Relaxed surfaces of KLiCu2Si4O12 (C2/m)

Miller indices refer to the conventional cell with roughly a = 5.3 Å, b = 8.8 Å, c = 10.1 Å, beta = 97.0°. A slab's termination, or an adsorbate's site, needn't be the most stable one. Unless it was free, the lattice is the bulk crystal's, which may come from another functional.

A (110) slab (6 Cu, 3 K, 3 Li, 36 O and 12 Si atoms), relaxed in r2SCAN+U with the first 20 atoms held:
60
Lattice="5.1397 0 0 -0.5798 10.1126 0 0 0 28.8285" pbc="T T F"
Cu 2.285 4.909 12.326
O 0.793 5.89 12.636
O 3.364 8.287 12.917
K 0.81 9.898 13.044
O 3.976 1.396 13.171
O 1.408 3.793 13.452
Cu -0.085 4.773 13.763
O 3.571 5.896 14.132
Si 3.515 7.469 14.336
Si 4.066 1.933 14.722
O 4.141 3.513 14.847
O 2.23 7.958 15.203
O -0.34 8.075 15.162
Li 2.49 4.626 15.317
O 2.75 1.295 15.431
O 0.181 1.178 15.472
O 0.839 5.739 15.788
Si 0.915 7.32 15.912
Si 1.466 1.784 16.298
O 1.409 3.357 16.503
O 2.721 6.572 8.02
O 0.074 8.162 8.346
K 4.056 0.316 8.359
Cu 4.439 6.377 8.465
O 1.462 1.395 8.683
O 3.859 4.686 8.748
Cu 2.178 5.219 9.081
O 0.72 6.225 9.682
Si 0.763 7.893 9.784
Si 1.309 2.176 10.048
O 1.404 3.8 10.028
O 2.163 8.462 10.429
Li 4.815 4.886 10.748
O 4.998 1.783 10.761
O -0.352 8.34 10.894
O 2.404 1.593 11.152
O 3.187 6.171 11.223
Si 3.343 7.751 11.365
Si 3.783 2.199 11.748
O 3.75 3.788 11.954
Cu 0.259 4.466 17.407
O 0.986 7.836 17.464
K 3.619 9.62 17.557
O 1.548 0.947 17.687
O 4.157 5.496 18.341
O 1.641 5.458 18.524
O 4.174 2.875 18.809
Si 1.496 7.046 18.811
Cu 2.926 4.184 18.856
Si 1.67 1.445 19.25
O 2.947 7.62 19.245
O 1.673 3.052 19.424
Si 4.062 6.494 19.748
O 2.999 0.775 19.852
O 0.327 7.295 19.893
O 0.349 0.907 19.976
Si 4.189 1.877 20.195
O 3.556 5.622 20.927
O 4.076 2.617 21.555
Li 3.688 4.255 22.031

A (12-1) slab (14 Cu, 7 K, 7 Li, 84 O and 28 Si atoms), relaxed in r2SCAN+U with the first 50 atoms held:
140
Lattice="10.9206 0 0 -4.1423 13.2 0 0 0 26.6376" pbc="T T F"
O 8.919 1.886 11.265
O 6.847 8.521 11.304
O 6.31 2.567 11.492
Si 0.035 9.191 11.574
K -3.107 11.36 11.68
Li 2.354 11.36 11.68
Si 8.815 0.329 11.786
O 2.539 6.953 11.868
O 2.002 0.999 12.055
O -0.069 7.634 12.095
O 8.314 4.221 12.16
Si 1.07 6.455 12.208
O 3.204 13.134 12.241
O 3.727 4.062 12.301
Cu 3.389 8.597 12.283
Cu 4.425 5.683 12.716
O 4.087 10.218 12.697
O 4.61 1.146 12.758
Si 6.743 7.825 12.791
O -0.5 10.059 12.838
O 9.954 0.081 12.943
O 7.883 6.646 12.904
O 5.275 7.327 13.131
Si 3.142 0.751 13.213
K 0 2.92 13.319
Li 5.46 2.92 13.319
Si 7.779 5.089 13.425
O 1.503 11.713 13.507
O 0.966 5.758 13.694
O -1.105 12.394 13.734
O 7.279 8.981 13.799
Si 0.035 11.215 13.847
Cu 6.496 0.157 13.922
O 6.31 4.694 13.88
O 2.691 8.822 13.941
O 7.194 1.778 14.336
O 3.575 5.905 14.397
Cu 3.389 10.443 14.355
Si 5.708 12.584 14.43
O 2.606 1.619 14.478
O 6.847 11.406 14.543
O 8.919 4.841 14.583
O 4.239 12.087 14.77
Si 2.106 5.511 14.852
K -1.036 7.68 14.958
Li 4.425 7.68 14.958
O 4.61 3.273 15.146
Si 6.743 9.849 15.064
O -0.069 10.518 15.333
O 2.002 3.954 15.373
O 1.853 7.69 7.535
O -0.997 8.863 7.643
O 6.811 5.558 7.816
O 2.647 8.674 7.768
K -1.445 6.476 7.924
O 4.223 6.588 7.899
O 4.901 12.324 7.933
Cu 2.52 6.006 8.244
O 0.242 13.074 8.188
K 10.274 1.238 8.395
O 0.848 5.121 8.545
Si 5.684 6.599 8.492
Li 5 1.675 8.62
O 0.936 10.426 8.621
O 5.362 3.445 8.85
O 6.231 8.078 8.796
Si -0.663 9.89 8.755
O -1.553 11.265 8.913
Cu 1.714 12.16 8.945
Si 6.525 4.476 9.058
Si 4.723 11.7 9.346
Si -0.858 12.665 9.314
O 1.936 0.429 9.491
Cu 2.272 9.293 9.475
O 6.364 0.593 9.588
O 7.878 3.81 9.673
O 3.163 11.276 9.723
O 2.954 4.893 9.758
O 5.715 10.434 9.77
Si 1.373 4.494 9.949
O 5.803 5.734 9.957
Si 5.728 8.879 10.136
O 3.702 2.063 10.222
O 1.154 2.876 10.241
O -0.903 9.274 10.281
Si 2.21 1.651 10.55
Li 3.763 6.509 10.456
O 4.184 8.41 10.502
O 5.261 12.737 10.519
Cu 4.44 3.749 10.665
O 0.009 12.586 10.727
Cu 5.415 0.829 11.115
Si 7.806 3.061 11.155
O 0.659 5.226 11.21
O 1.552 9.607 11.199
O 10.262 0.614 15.428
O 5.226 9.432 15.439
Si 3.114 2.779 15.482
Cu 5.506 5.011 15.522
O 6.769 6.454 15.911
Cu 6.481 2.09 15.972
Si 8.71 4.189 16.088
O 1.517 6.303 16.119
O 2.594 10.63 16.135
Li 3.015 12.531 16.182
O 9.766 2.963 16.397
O 7.218 3.777 16.415
O 7.682 9.766 16.357
Si 1.05 10.161 16.501
O 5.118 0.106 16.68
Si 9.548 1.346 16.688
O 7.967 0.947 16.88
O 3.615 7.764 16.915
O 1.063 8.606 16.867
O 3.043 2.03 16.964
O 4.556 5.247 17.049
O 8.984 5.41 17.147
Cu 4.506 9.747 17.162
Si 7.636 6.375 17.323
Si 2.055 7.34 17.291
Si 4.395 1.364 17.58
Cu 5.064 6.88 17.692
O 8.332 7.775 17.724
O 5.558 2.395 17.788
O 0.547 10.962 17.842
Si 7.441 9.15 17.883
Li 5.921 4.165 18.018
O 5.843 8.614 18.016
O 10.072 0.719 18.093
Si 1.095 12.441 18.146
K 0.646 4.602 18.243
O 6.536 5.966 18.449
Cu 4.259 13.034 18.394
O 1.878 6.715 18.705
O 2.555 12.452 18.739
K -2.697 12.564 18.713
O 4.11 0.282 18.821
O 4.131 10.366 18.869
O -3.145 10.177 18.994
O 4.925 11.35 19.102

A (010) slab (6 Cu, 3 K, 3 Li, 36 O and 12 Si atoms), relaxed in r2SCAN+U with the first 20 atoms held:
60
Lattice="5.3459 0 0 -1.1148 10.0677 0 0 0 27.3421" pbc="T T F"
Cu 2.116 5.034 12.17
Si -0.028 2.296 12.304
Si 4.259 7.772 12.304
O -0.009 3.881 12.382
O 4.24 6.186 12.382
O 1.323 1.615 12.951
O 3.996 1.615 13.004
O 0.235 8.452 13.004
O 2.908 8.452 12.951
O 2.664 3.881 13.573
O 1.567 6.186 13.573
Si 2.645 2.296 13.65
Si 1.586 7.772 13.65
Cu -0.557 5.034 13.784
K 0 0 15.172
O 2.616 1.728 15.172
O 0.034 4.028 15.172
Li 2.116 5.034 15.172
O 4.197 6.04 15.172
O 1.615 8.34 15.172
O 2.994 3.957 7.67
O 1.237 6.111 7.67
Cu -0.557 5.034 7.782
O 4.201 1.726 8.583
O 0.03 8.342 8.583
O 1.622 1.737 8.68
O 2.609 8.331 8.68
Si 2.932 2.724 8.756
Si 1.299 7.344 8.756
Cu 2.116 5.034 8.941
Si 0.215 2.293 9.307
O 0.202 3.874 9.261
O 4.029 6.194 9.261
Si 4.016 7.775 9.307
O 2.817 3.668 10.121
O 1.414 6.399 10.121
Li -0.557 5.034 10.69
O 0.047 1.677 10.803
O 4.184 8.391 10.803
K 2.673 0 10.896
Cu -0.557 5.034 16.581
Si 2.701 2.274 16.704
O 2.721 3.876 16.704
O 1.51 6.192 16.704
Si 1.53 7.794 16.704
O 4.087 1.642 17.286
O 0.144 8.425 17.286
O 1.402 1.655 17.467
O 2.829 8.413 17.467
O 0.021 3.882 18.007
Cu 2.116 5.034 18.016
O 4.21 6.186 18.007
Si 0.013 2.254 18.176
Si 4.218 7.814 18.176
Li -0.557 5.034 19.4
K 2.673 0 19.662
O -0.101 1.777 19.675
O 2.486 4.476 19.733
O 1.745 5.592 19.733
O 4.332 8.291 19.675

A (111) slab (6 Cu, 3 K, 3 Li, 36 O and 12 Si atoms), relaxed in r2SCAN+U with the first 20 atoms held:
60
Lattice="5.1397 0 0 1.7797 11.4808 0 0 0 27.2237" pbc="T T F"
Si 3.645 4.6 11.784
Cu 4.634 7.588 12.028
O 4.9 3.61 12.174
O 2.33 3.733 12.183
O 3.721 6.002 12.524
O 2.943 11.15 12.643
O 3.151 8.473 12.811
Si 1.045 3.839 13.172
K 3.75 1.097 13.397
Li 2.07 6.838 13.397
Si 3.094 9.836 13.622
O 0.989 5.202 13.983
O 1.196 2.526 14.152
O 5.558 7.674 14.27
O 1.809 9.942 14.611
O 4.379 10.066 14.62
Cu 4.645 6.087 14.766
Si 5.634 9.076 15.01
O 3.767 4.616 15.359
O 3.152 6.865 15.44
O 5.834 8.315 8.189
O 2.043 5.904 8.305
O 4.674 5.957 8.257
Cu 1.625 9.899 8.611
O 3.726 2.19 8.846
Si 5.928 6.846 8.759
O 5.239 10.968 8.842
K 1.07 3.203 8.917
Si 3.375 6.069 9.199
Li 4.481 9.289 9.575
Si 3.514 0.879 9.673
O 3.383 7.536 9.907
O 3.522 4.806 10.196
O 2.771 10.046 10.225
O 2.087 0.962 10.54
O 6.013 6.832 10.475
Cu 1.924 8.371 10.741
O 4.642 0.69 10.899
Si 2.713 11.449 11.054
O 5.562 9.076 11.487
Si 1.478 2.33 15.756
O 2.882 1.548 15.904
Cu 2.252 5.344 15.983
O 0.31 1.369 16.318
O 1.473 3.74 16.556
O 5.68 8.889 16.626
O 5.943 6.189 16.903
Si 4.005 1.403 17.145
Li 4.881 4.362 17.144
Si 5.921 7.628 17.569
K 3.1 10.765 17.793
O 4.037 2.848 17.896
O 3.807 0.101 17.978
O 2.155 7.88 18.448
Si 3.372 6.865 18.466
O 3.346 5.343 18.586
O 4.71 7.678 18.681
Cu 2.629 3.587 18.771
O 1.513 2.375 19.518
O 1.126 3.618 19.814

A (023) slab (8 Cu, 4 K, 4 Li, 48 O and 16 Si atoms), relaxed in r2SCAN+U with the first 27 atoms held:
80
Lattice="5.3459 0 0 1.5581 16.5772 0 0 0 26.3563" pbc="T T F"
Si 5.318 9.579 11.412
O 2.73 2.438 11.805
Li 2.116 13.52 11.845
O 1.567 15.49 11.789
O 5.289 8.025 11.885
O 2.664 11.55 11.901
Si 2.7 0.884 12.278
O 5.336 10.603 12.624
O 4.197 14.131 12.644
Cu 4.788 12.418 12.688
O 1.323 6.234 13.112
O 3.996 6.191 13.145
Si 1.586 16.392 13.096
O 4.022 0.742 13.244
O 1.35 0.784 13.212
K 5.346 3.488 13.178
Si 5.318 7.161 13.26
O 2.707 9.422 13.712
Cu 2.116 11.135 13.668
O 1.567 12.949 13.732
Si 2.645 6.091 14.078
Li 4.788 10.032 14.511
O 4.24 12.003 14.455
O 1.615 15.528 14.472
O 2.616 4.537 14.551
O 5.336 8.062 14.567
Si 1.586 13.974 14.944
O 4.065 13.124 7.888
O 1.286 13.151 7.89
K 5.334 10.463 8.122
O 5.536 3.432 8.475
O 1.356 0.082 8.59
Cu 0.892 1.808 8.784
Si 2.677 13.049 8.756
Si 5.348 13.625 8.792
O 2.69 2.396 9.096
Li 3.256 0.48 9.232
O 5.395 6.107 9.201
O 2.644 11.469 9.202
O 5.332 15.159 9.216
Si 5.464 4.587 9.614
O 5.04 1 9.943
O 2.676 14.097 9.948
Cu 2.114 15.982 10.049
O 5.306 12.929 10.304
Si 2.764 3.315 10.419
K 2.792 6.742 10.411
O 4.005 9.722 10.433
O 4.122 4.212 10.548
O 1.307 9.704 10.453
O 1.468 4.311 10.576
Si 2.65 10.635 10.597
Cu 4.788 14.679 10.993
O 4.195 16.419 11.081
O 2.696 7.123 15.272
Cu 2.122 8.873 15.369
O 3.9 2.689 15.795
O 1.238 2.775 15.825
Si 4.252 12.937 15.778
O 5.568 13.88 15.833
Si 2.596 3.668 15.942
O 2.917 13.853 15.869
O 1.573 10.578 15.969
Cu 4.797 7.617 16.328
K 2.603 0.055 16.412
O 5.62 6.004 16.409
O 4.199 9.429 16.374
Si 5.243 2.442 16.758
Li 2.077 6.531 17.134
O 1.553 8.42 17.085
O 4.264 12.011 17.075
O 5.296 0.94 17.234
O 2.663 4.609 17.252
Cu 4.447 5.216 17.595
Si 1.539 9.972 17.554
Si 4.211 10.489 17.595
O 3.973 6.934 17.78
O 5.189 3.614 17.884
O 5.583 10.312 18.444
O 2.834 10.365 18.44

A (150) slab (14 Cu, 7 K, 7 Li, 84 O and 28 Si atoms), relaxed in r2SCAN+U with the first 54 atoms held:
140
Lattice="10.1292 0 0 1.4709 13.9901 0 0 0 27.3543" pbc="T T F"
Cu 6.241 11.032 11.614
Si 8.432 5.736 11.805
O 6.859 5.944 11.818
Si 2.874 5.309 11.946
O 9.258 7.143 12.021
Li 5.065 0 12.098
O 8.406 0.127 12.056
O 4.447 5.15 12.08
O 7.153 8.84 12.116
O 3.195 13.863 12.14
O 2.342 6.847 12.175
Si 8.727 8.681 12.25
O 4.741 8.046 12.378
Si 3.168 8.254 12.391
Cu 5.359 2.958 12.582
O 7.306 11.92 12.782
O 8.964 4.637 12.905
K 11.306 11.468 12.932
O 2.048 4.308 12.958
O 5.177 11.015 13.081
Cu 5.653 5.987 13.281
Si 7.844 0.691 13.472
O 6.27 0.899 13.485
Si 2.285 0.264 13.614
O 3.859 0.105 13.748
O 8.669 2.098 13.688
O 9.288 9.072 13.723
O 1.754 1.802 13.842
O 6.565 3.795 13.783
O 2.606 8.818 13.807
Li 5.947 8.945 13.765
Si 8.138 3.636 13.917
O 4.153 3.001 14.045
Si 2.579 3.209 14.058
Cu 6.241 11.903 14.249
O 6.718 6.875 14.449
K 10.718 6.423 14.599
O 2.931 13.253 14.625
O 9.846 13.582 14.572
O 4.588 5.97 14.748
Cu 5.065 0.942 14.948
Si 8.727 9.637 15.139
O 7.153 9.844 15.153
Si 3.168 9.209 15.281
Li 5.359 3.9 15.432
O 8.7 4.027 15.391
O 4.741 9.05 15.415
O 9.552 11.043 15.355
O 2.018 3.773 15.474
O 2.637 10.747 15.51
O 7.447 12.74 15.45
Si 9.021 12.581 15.584
O 5.036 11.946 15.712
Si 3.462 12.154 15.726
O 7.218 12.725 7.686
O 6.92 1.683 7.783
O 2.525 5.445 7.853
K 1.343 11.685 7.89
O 6.026 12.233 7.9
O 7.628 5.462 8.054
O 9.215 3.213 8.443
O 4.407 1.379 8.603
Cu 5.622 2.739 8.603
O 9.528 10.146 8.634
Cu 6.383 6.602 8.738
O 2.986 9.912 8.693
Si 8.083 2.059 8.805
K 1.482 7.753 8.833
O 4.634 4.234 9.017
Si 2.966 4.46 8.984
Li 6.401 9.963 9.023
O 2.37 2.94 9.124
Si 8.319 4.461 9.073
Cu 6.615 13.166 9.38
O 7.057 8.076 9.52
O 8.746 0.822 9.606
O 7.226 3.288 9.702
O 4.988 7.095 9.731
O 2.2 0.531 9.75
Si 3.318 1.769 9.765
Si 9.06 10.722 10.022
Si 3.472 10.302 10.133
O 7.468 11.047 10.146
O 9.844 12.208 10.27
O 6.354 0.082 10.442
O 2.433 5.036 10.435
O 8.991 5.146 10.367
O 5.077 10.181 10.377
O 3.031 11.905 10.438
Li 5.395 5.23 10.559
Si 9.373 13.727 10.569
O 5.44 13.029 10.835
Si 3.851 13.263 10.77
Cu 5.939 8.063 10.958
O 4.017 2.092 11.2
K 0.492 2.522 11.25
O 2.708 9.368 11.285
O 9.51 9.733 11.272
Cu 5.676 6.792 15.938
O 2.496 8.045 16.247
O 9.199 8.482 16.211
O 6.223 1.852 16.277
K 10.011 1.296 16.354
Cu 6.018 9.787 16.615
O 6.562 4.813 16.693
Si 8.132 4.579 16.797
Li 6.176 13.259 16.772
O 3.997 3.78 16.996
Si 2.445 4.12 16.993
O 8.919 5.95 17.137
O 6.825 7.659 17.085
O 2.877 12.719 17.145
O 9.372 13.135 17.078
O 2.027 5.653 17.318
O 4.5 6.494 17.442
Si 8.423 7.546 17.36
Si 2.901 7.056 17.516
O 3.192 0.62 17.604
Si 6.838 2.324 17.678
O 8.258 3.17 17.684
O 7.21 10.592 17.714
O 1.723 3.003 17.972
Cu 5.149 4.792 18.038
O 4.946 10.081 18.057
Si 3.699 13.405 18.358
Cu 5.934 11.517 18.547
O 6.965 13.086 18.518
Si 8.61 13.278 18.546
O 7.027 1.007 18.722
Si 2.492 1.749 18.686
O 5.806 3.164 18.689
O 8.824 8.042 18.808
O 2.785 7.836 18.874
O 1.351 0.603 19.097
Li 4.367 8.674 19.135
K 10.364 10.046 19.183
O 4.496 12.4 19.287
Cu 5.202 1.413 19.363
O 9.387 12.489 19.64
O 3.554 2.061 19.828

A (021) slab (12 Cu, 6 K, 6 Li, 72 O and 24 Si atoms), relaxed in r2SCAN+U with the first 46 atoms held:
120
Lattice="5.3459 0 0 -2.2297 21.9663 0 0 0 27.6321" pbc="T T F"
O 1.567 6.786 11.719
O 3.126 17.769 11.719
K 2.673 0 11.804
K -1.115 10.983 11.804
O -0.009 4.197 11.889
O 1.549 15.18 11.889
Si 1.586 8.27 12.281
Si 3.144 19.253 12.281
O -0.057 1.584 12.495
Cu 2.116 5.169 12.544
O 1.501 12.567 12.495
Cu 3.674 16.152 12.544
O 4.24 6.31 12.811
O 0.453 17.293 12.811
O 0.235 8.636 13.146
O 1.793 19.619 13.146
O 2.908 8.614 13.195
O -0.88 19.598 13.195
O 2.707 3.692 13.414
O -1.081 14.676 13.414
Si 4.259 7.732 13.515
Si 0.471 18.715 13.515
Li 4.788 4.614 13.816
Li 1.001 15.597 13.816
Si -0.028 1.496 14.117
Si 1.531 12.48 14.117
O 1.524 5.536 14.218
O 3.082 16.519 14.218
O 1.323 0.614 14.437
O 2.882 11.597 14.437
O 3.996 0.593 14.486
O 0.209 11.576 14.486
O -0.009 2.919 14.821
O 1.549 13.902 14.821
Cu 2.116 4.06 15.088
O 4.288 7.645 15.137
Cu 3.674 15.043 15.088
O 0.5 18.628 15.137
Si 2.645 0.958 15.351
Si -1.142 11.941 15.351
O 4.24 5.031 15.743
O 0.453 16.015 15.743
K 1.558 9.229 15.828
K 3.116 20.212 15.828
O 2.664 2.442 15.913
O -1.124 13.426 15.913
O 4.351 7.877 7.492
K 0.015 2.983 7.871
O 1.232 17.829 7.967
O 2.65 3.546 8.407
Li -0.233 16.603 8.422
Cu -0.201 6.588 8.47
O 3.771 15.182 8.636
Cu 2.522 16.705 8.735
O 2.274 20.114 8.703
Si 4.038 8.752 8.822
O 2.729 9.717 8.789
O -0.291 20.16 8.776
O 1.384 7.548 8.862
O -1.503 17.99 8.888
Si 0.985 19.124 8.944
O -0.054 9.784 9.113
Si 1.373 9.074 9.418
Si -1.695 19.539 9.357
O 0.207 5.242 9.529
O 1.179 15.84 9.5
Li 2.158 6.221 9.944
Si 2.695 3.314 9.964
O 3.963 7.582 10.024
Si -1.246 14.403 10.046
O 0.1 13.431 10.331
O 4.047 2.393 10.36
O 2.853 13.395 10.441
O 1.387 2.397 10.478
O 0.843 18.53 10.457
O 2.784 4.687 10.842
O -1.895 20.127 10.916
O 1.575 9.304 11.034
O -1.01 15.687 10.975
Cu -0.547 5.828 11.071
Cu 1.011 16.769 11.082
Si 1.455 13.695 11.242
Si 0.003 2.705 11.294
Si 4.228 6.523 16.339
Si 0.546 17.5 16.39
Cu 0.99 14.426 16.55
Cu 4.778 3.401 16.561
O 0.426 21.89 16.598
O 3.896 11.068 16.716
O 3.011 15.508 16.657
O 1.447 4.542 16.79
O 2.844 6.832 17.154
O 1.158 12.665 17.175
O -0.851 17.8 17.191
O 0.184 6.835 17.272
O 1.901 17.764 17.301
O 0.268 1.646 17.609
Si 3.247 16.792 17.586
Li 2.073 3.008 17.688
Si 1.537 5.915 17.668
O 4.024 3.986 18.103
O 0.822 15.355 18.132
Si 2.858 0.155 18.214
Si 3.697 11.655 18.275
O 2.055 21.411 18.519
Si 1.016 12.071 18.688
O 3.504 13.204 18.744
Si 0.193 0.476 18.81
O 2.847 1.681 18.77
O -0.727 21.478 18.843
O 2.293 11.035 18.856
O -0.272 11.081 18.929
Cu -0.521 14.489 18.897
O 3.576 16.013 18.996
Cu 4.432 2.64 19.162
O 1.581 5.683 19.225
Li 2.235 14.591 19.21
O 0.769 13.366 19.665
K 4.216 6.245 19.762
O -0.12 1.351 20.14

A (132) slab (10 Cu, 5 K, 5 Li, 60 O and 20 Si atoms), relaxed in r2SCAN+U with the first 39 atoms held:
100
Lattice="9.1418 0 0 -1.2144 11.5543 0 0 0 27.3657" pbc="T T F"
O 5.553 8.682 11.692
O -0.438 8.858 11.678
O 3.288 11.295 11.741
O 7.808 11.392 11.798
O 2.479 8.741 11.886
O 6.655 3.289 12.254
Si 5.159 3.922 12.516
Cu 5.405 7.069 12.507
Si -0.459 10.202 12.523
Si 8.15 3.871 12.606
Li -0.725 7.037 12.564
Cu 2.286 7.004 12.622
Si 2.532 10.152 12.612
O 1.036 10.785 12.875
O 5.212 5.332 13.243
O -0.117 2.682 13.331
O 4.403 2.779 13.388
O 2.138 5.391 13.437
O 8.129 5.215 13.451
K 6.797 0.63 13.683
O 1.101 7.423 13.929
O 4.251 7.599 13.915
O 7.978 10.035 13.977
O 3.355 10.132 14.034
O 7.168 7.482 14.123
O 2.202 2.029 14.49
Cu 0.953 5.81 14.744
Si 3.698 2.612 14.843
Si 0.707 2.662 14.753
Li 3.964 5.777 14.801
Si 4.23 8.943 14.76
Si 7.221 8.892 14.849
Cu 6.975 5.745 14.859
O 5.725 9.525 15.112
O 0.76 4.073 15.48
O 4.572 1.422 15.568
O -0.05 1.519 15.625
O 3.676 3.956 15.687
O 6.827 4.132 15.674
O 6.311 6.139 7.565
O 4.285 7.884 8.374
Li -0.5 9.773 8.545
Si 5.046 6.531 8.578
Si 7.479 6.482 8.676
O 7.958 7.997 8.737
O 4.151 5.243 8.909
O -0.558 5.319 8.885
O 1.649 7.511 8.917
Cu 2.769 8.898 8.877
K 6.655 2.78 9.228
O 4.489 1.212 9.507
O 8.942 1.198 9.492
O 1.258 9.736 9.451
O 3.99 10.132 9.472
O 7.112 10.213 9.568
O 6.243 6.597 9.891
O 1.903 4.592 10.028
Si 0.396 5.161 10.244
Cu 6.689 8.53 10.176
Cu 0.707 8.208 10.294
Si 3.95 11.551 10.26
Si 8.258 0.071 10.36
Si 3.414 5.105 10.363
O 6.702 0.409 10.714
K 2.182 1.656 10.845
Li 3.987 8.481 10.798
O 0.325 6.548 11.037
O -0.355 4.036 11.12
O 4.307 3.971 11.12
O 3.487 6.486 11.204
O -0.252 6.35 16.12
O 3.575 8.763 16.236
O 8.062 8.834 16.248
O 2.873 6.236 16.348
O 6.901 0.766 16.578
Li 8.414 4.528 16.561
K 1.177 11.151 16.584
Si 5.373 1.209 16.992
Si -0.183 7.708 17
Si 8.438 1.095 17.06
Cu 5.657 4.302 17.132
Cu 2.546 4.527 17.109
Si 2.823 7.635 17.112
O 1.322 8.218 17.344
O 6.071 6.245 17.363
O 5.461 2.627 17.747
O 7.877 11.346 17.689
O 1.916 2.972 17.806
O 4.727 0.054 17.857
O 8.487 2.292 18.15
K 5.613 9.975 18.238
Cu 0.412 3.724 18.426
O 1.46 5.154 18.396
O 8.222 7.484 18.441
O 4.361 4.799 18.469
O 3.767 7.495 18.48
O 7.969 4.791 18.629
Si 4.852 6.299 18.624
Si 7.281 6.203 18.663
O 6.055 6.571 19.718

A (130) slab (10 Cu, 5 K, 5 Li, 60 O and 20 Si atoms), relaxed in r2SCAN+U with the first 30 atoms held:
100
Lattice="9.1418 0 0 -0.9779 10.0819 0 0 0 28.3793" pbc="T T F"
Si 8.387 2.223 11.851
O 2.374 3.953 11.922
O 8.366 3.802 12.012
Cu 1.189 4.908 12.907
O 3.761 8.219 12.909
O 8.281 8.331 12.917
O 0.12 1.478 13.029
O 4.639 1.591 13.038
Li 4.2 4.905 12.973
Cu 7.211 4.901 13.039
O 0.035 6.008 13.934
O 6.026 5.856 14.025
Si 0.014 7.587 14.095
O 2.952 5.995 14.172
Si 3.005 7.581 14.197
O 1.509 8.265 14.152
Si 0.943 2.092 14.312
O 0.996 3.678 14.337
K 6.056 9.877 14.255
O 2.439 1.408 14.358
Si 3.934 2.086 14.415
O 7.063 3.817 14.485
O 3.913 3.665 14.576
Li -0.252 4.768 15.537
Cu 5.878 4.772 15.47
O -0.691 8.082 15.472
O 3.828 8.195 15.481
O 4.809 1.342 15.593
O 0.186 1.454 15.601
Cu 2.759 4.765 15.603
K 6.849 0.947 7.707
O -0.006 2.08 7.777
O 4.532 2.133 7.813
O 8.107 9.628 7.912
O -0.608 7.033 7.969
Li 4.084 5.294 8.204
Cu 0.484 5.574 8.381
Cu 7.3 5.766 8.52
O 2.458 6.182 8.82
Si -0.404 8.491 8.787
O 5.595 6.23 8.996
Si 0.727 2.379 9.15
Si 3.777 2.332 9.169
O 1.209 8.53 9.168
O 2.24 1.773 9.321
O 0.704 4.014 9.346
O 6.841 4.263 9.379
O 3.682 3.946 9.459
Si 2.16 7.423 9.862
O 3.483 8.26 10.339
O 8.117 8.346 10.289
O 4.591 1.631 10.45
Cu 2.458 4.955 10.396
Cu 5.569 5.06 10.404
O -0.036 1.77 10.477
Li 8.406 4.768 10.517
O 1.5 6.511 11.08
O 4.422 6.092 11.436
Si 4.456 7.694 11.538
K 2.343 0.198 11.608
O 7.442 6.131 11.588
Si 7.456 7.734 11.612
O 5.936 8.345 11.632
Si 5.4 2.203 11.728
O 5.472 3.806 11.79
O 6.9 1.562 11.863
O 4.629 5.723 16.353
Si 4.593 7.295 16.623
O 6.042 8.013 16.608
O 1.833 5.938 16.735
O 7.672 5.884 16.653
Si 7.583 7.48 16.735
K 1.613 9.887 16.728
Si 5.666 1.941 16.876
O 5.847 3.526 16.904
O 7.158 1.24 16.961
Si 8.64 1.938 16.976
O 8.699 3.528 17.079
O 2.634 2.859 17.97
Cu 7.514 4.587 17.995
O 3.766 7.377 18.025
Si 2.283 6.633 18.145
O 8.002 8.126 18.141
O 0.384 1.295 18.192
O 4.883 1.347 18.174
O 1.346 7.933 18.465
Si 1.492 2.203 19.022
Si 3.847 2.286 19.052
O 2.217 5.617 19.418
Si -0.031 8.028 19.375
O 6.817 5.355 19.488
O 2.676 1.303 19.735
K 6.483 10.061 19.678
O 7.659 4.42 19.88
Cu 0.477 5.018 19.884
O 0.769 3.231 19.991
O 4.56 3.326 19.955
Li 3.721 4.848 20.205
O -0.14 6.646 20.213
O -0.328 9.239 20.324
